Relaxed structures from a DFT study of these cases:
- an O vacancy with added H near the interface of amorphous HfO2 on amorphous InGaZn4O7
- an O vacancy near the interface of amorphous HfO2 on amorphous InGaZn4O7

They can include metastable forms and reference structures, such as a clean host or a free molecule. Learned potentials proposed many of the starting structures, and made any amorphous part.

A periodic cell (Ga11Hf40In11O157Zn44), relaxed in r2SCAN:
263
Lattice="11 0 0 0 11 0 0 0 26.5684" pbc="T T T"
O 4.362 8.54 0.166
O 10.918 7.037 0.531
O 2.934 6.392 0.663
O 9.698 9.423 0.812
In 1.435 2.428 0.885
O 6.739 8.903 0.94
Zn 7.323 7.044 1.143
Zn 0.132 10.714 1.075
O 6.151 5.494 1.3
O 1.874 9.913 1.359
Zn 5.856 1.738 1.489
O 1.24 4.401 1.497
Zn 2.855 8.298 1.521
O 5.134 10.923 1.517
In 7.982 10.434 1.606
O 10.818 1.495 2.01
Zn 4.41 5.926 2.014
O 7.772 1.396 2.244
Zn 10.156 7.851 2.192
Zn 3.289 10.99 2.196
O 2.585 1.786 2.51
O 5.308 3.237 2.526
Zn 5.527 9.062 2.577
O 8.857 4.08 2.661
Zn 6.88 4.306 2.707
Ga 9.259 2.316 2.771
O 8.404 7.212 2.772
O 4.215 7.726 2.888
Zn 1.419 5.116 3.257
O 3.405 5.36 3.623
O 0.082 6.482 3.637
O 7.026 9.922 3.58
Zn 0.94 1.793 3.753
In 3.695 3.165 3.78
O 10.247 9.137 3.874
O 3.957 10.507 4.024
In 9.009 5.67 4.129
Zn 5.753 0.19 4.403
O 9.926 1.845 4.5
O 1.666 3.48 4.463
O 2.164 8.318 4.548
Zn 8.207 8.691 4.506
O 7.048 4.854 4.609
Ga 3.563 6.97 4.659
Zn 10.137 10.901 4.705
Ga 0.379 7.923 4.776
O 5.021 2.015 5.017
O 1.219 0.247 5.122
Ga 2.701 9.983 5.208
Zn 6.354 3.326 5.482
O 8.267 7.167 5.667
O 5.035 7.341 5.706
O 10.036 4.934 5.871
Zn 1.034 4.649 5.956
Zn 9.549 3.035 6.115
Zn 6.512 6.106 6.112
O 8.868 10.329 6.063
O 2.378 6.075 6.258
O 5.963 10.791 6.388
O 0.092 7.934 6.594
Ga 1.143 1.318 6.679
O 7.749 2.364 6.698
Zn 4.641 1.286 6.769
Zn 5.324 8.931 6.755
Ga 7.661 0.45 6.897
O 5.329 4.458 6.89
O 3.234 9.404 6.927
O 0.425 2.971 6.99
In 9.454 6.544 7.333
O 2.825 1.05 7.376
Zn 10.172 9.564 7.358
Zn 3.689 5.262 7.492
Zn 1.987 7.661 7.579
O 0.065 0.288 7.782
O 7.609 5.513 7.947
In 6.607 3.581 8.376
O 6.294 8.303 8.389
O 5.169 1.993 8.515
Ga 2.651 10.444 8.503
O 7.685 0.202 8.708
Zn 0.626 3.908 8.774
O 10.68 5.605 8.797
O 9.384 8.4 8.756
O 2.597 4.143 8.91
O 3.492 6.869 8.873
O 1.48 9.056 8.968
Zn 3.334 2.376 9.265
Ga 0.248 0.974 9.504
Zn 4.588 8.359 9.464
Zn 5.781 0.514 9.557
In 6.651 6.429 9.57
O 4.19 10.249 9.648
O 2.06 0.806 9.836
In 7.683 9.316 9.791
O 10.765 2.645 9.984
O 7.441 3.007 10.226
O 5.346 4.867 10.187
In 10.851 8.961 10.295
Zn 8.329 1.288 10.402
In 3.287 5.478 10.474
Ga 10.199 5.969 10.507
O 10.075 10.97 10.463
O 8.347 6.235 10.874
O 6.079 8.017 10.934
O 6.895 10.966 11.072
O 4.003 2.18 11.164
O 0.458 7.148 11.228
Zn 8.316 4.304 11.415
In 3.345 0.109 11.534
Zn 5.638 3.353 11.533
O 8.957 8.919 11.52
O 10.239 4.616 11.81
Zn 10.631 2.707 11.937
O 3.633 6.991 12.126
Zn 2.05 8.162 12.113
O 1.566 10.025 12.062
O 2.138 4.723 12.154
Zn 9.387 10.631 12.336
O 9.016 1.559 12.478
Zn 2.646 2.852 12.504
Ga 5.129 8.013 12.521
Zn 8.123 7.509 12.56
O 4.589 9.786 12.744
O 7.219 3.816 12.891
Zn 6.354 10.693 12.884
Zn 0.487 5.752 12.96
O 4.641 4.013 13.261
O 0.859 2.116 13.351
O 3.385 1.088 13.583
Zn 3.312 5.489 13.575
O 6.225 6.967 13.644
Zn 1.088 0.096 13.69
O 6.203 1.482 13.705
O 9.545 6.793 13.725
Ga 7.898 2.244 13.793
O 1.451 7.532 13.836
O 7.293 9.311 13.97
Zn 6.21 4.994 14.056
O 10.168 10.146 14.081
Zn 10.703 8.284 14.24
O 8.926 3.688 14.613
Hf 4.609 2.365 14.657
Zn 3.967 10.486 14.723
O 0.252 4.998 14.759
O 2.795 3.322 15.031
Hf 0.785 3.123 15.218
O 4.457 8.604 15.165
O 1.981 10.2 15.258
Hf 9.337 5.677 15.398
O 3.134 6.085 15.447
Hf 8.524 10.128 15.388
O 8.249 1.153 15.519
Hf 6.415 7.84 15.582
Hf 2.48 8.042 15.555
O 7.254 5.666 15.696
O 9.612 3.526 15.907
O 5.182 3.941 15.947
O 8.606 7.899 15.978
O 4.801 0.866 16.099
O 0.136 1.427 16.2
O 0.461 8.195 16.185
O 6.752 9.712 16.534
Hf 3.321 4.605 16.798
O 9.752 10.092 16.943
Hf 0.884 10.601 17.024
O 1.577 3.66 17.088
O 5.404 6.897 17.151
Hf 9.111 1.929 17.281
O 9.798 5.946 17.375
Hf 6.449 4.873 17.486
O 2.7 8.716 17.466
Hf 5.875 0.165 17.605
Hf 10.077 7.953 17.6
O 7.652 3.341 17.803
O 2.093 0.782 18.015
O 10.244 3.36 18.287
O 2.879 6.018 18.285
O 4.748 4.2 18.403
O 7.744 0.684 18.504
O 10.443 0.889 18.518
Hf 4.048 7.689 18.486
Hf 1.001 2.336 18.603
O 0.212 9.413 18.721
O 4.89 9.846 18.722
O 7.522 5.905 18.887
O 8.589 8.622 18.864
O 5.276 1.521 19.213
Hf 9.312 4.919 19.243
O 0.404 6.967 19.386
O 2.267 3.671 19.542
Hf 9.396 10.471 19.539
O 5.567 7.415 19.883
Hf 4.179 3.224 20.11
Hf 1.784 5.579 20.115
Hf 7.596 7.622 20.305
Hf 7.158 1.9 20.429
O 8.526 3.498 20.436
O 2.886 7.54 20.411
Hf 1.078 8.692 20.392
O 2.425 10.252 20.448
Hf 4.37 10.86 20.429
O 0.671 1.936 20.618
O 10.855 4.641 20.681
O 8.941 0.999 20.806
O 8.957 6.335 20.924
O 3.419 1.544 21.141
O 5.903 3.408 21.104
O 10.898 10.286 21.06
O 3.629 5.049 21.184
O 8.394 9.422 21.225
O 6.208 0.35 21.318
Hf 10.021 2.594 21.572
Hf 4.688 7.304 21.72
Hf 1.622 0.597 21.845
O 4.664 9.417 21.836
O 10.927 7.943 22.071
O 1.401 5.931 22.249
O 6.674 7.957 22.191
Hf 10.189 5.822 22.461
O 7.736 2.385 22.634
O 5.753 5.824 22.657
Hf 9.831 9.79 22.817
Hf 6.498 9.989 22.806
O 10.845 1.081 22.929
O 1.781 3.276 23.021
Hf 6.551 4.012 23.011
O 1.742 9.636 22.958
O 10.276 3.849 23.147
Hf 3.002 4.7 23.158
O 8.264 5.42 23.432
O 3.502 7.19 23.351
Hf 1.466 7.662 23.516
O 8.242 10.822 23.526
O 4.627 3.438 23.632
O 2.328 0.949 23.782
O 8.776 8.227 23.795
Hf 7.082 7.011 24.125
O 5.706 0.497 24.164
O 10.89 6.629 24.448
Hf 0.564 2.392 24.487
O 5.965 8.791 24.524
O 10.83 9.521 24.645
Hf 7.729 1.422 24.684
Hf 4.046 1.838 24.862
Zn 9.161 4.061 24.903
O 2.408 5.622 24.868
O 9.534 2.013 25.047
O 7.209 3.515 24.968
Hf 1.851 10.366 25.028
O 5.554 6.018 25.238
O 2.142 8.346 25.301
Hf 3.881 7.095 25.509
O 2.411 2.814 25.645
O 10.991 4.02 25.713
Hf 9.813 8.036 25.655
O 3.667 10.968 25.736
O 8.151 6.934 25.915
O 0.783 0.801 26.016
Hf 5.531 10.098 26.131
O 7.297 0.247 26.276
O 5.189 2.486 26.33
Zn 5.918 4.325 26.298
Hf 1.077 5.561 26.45
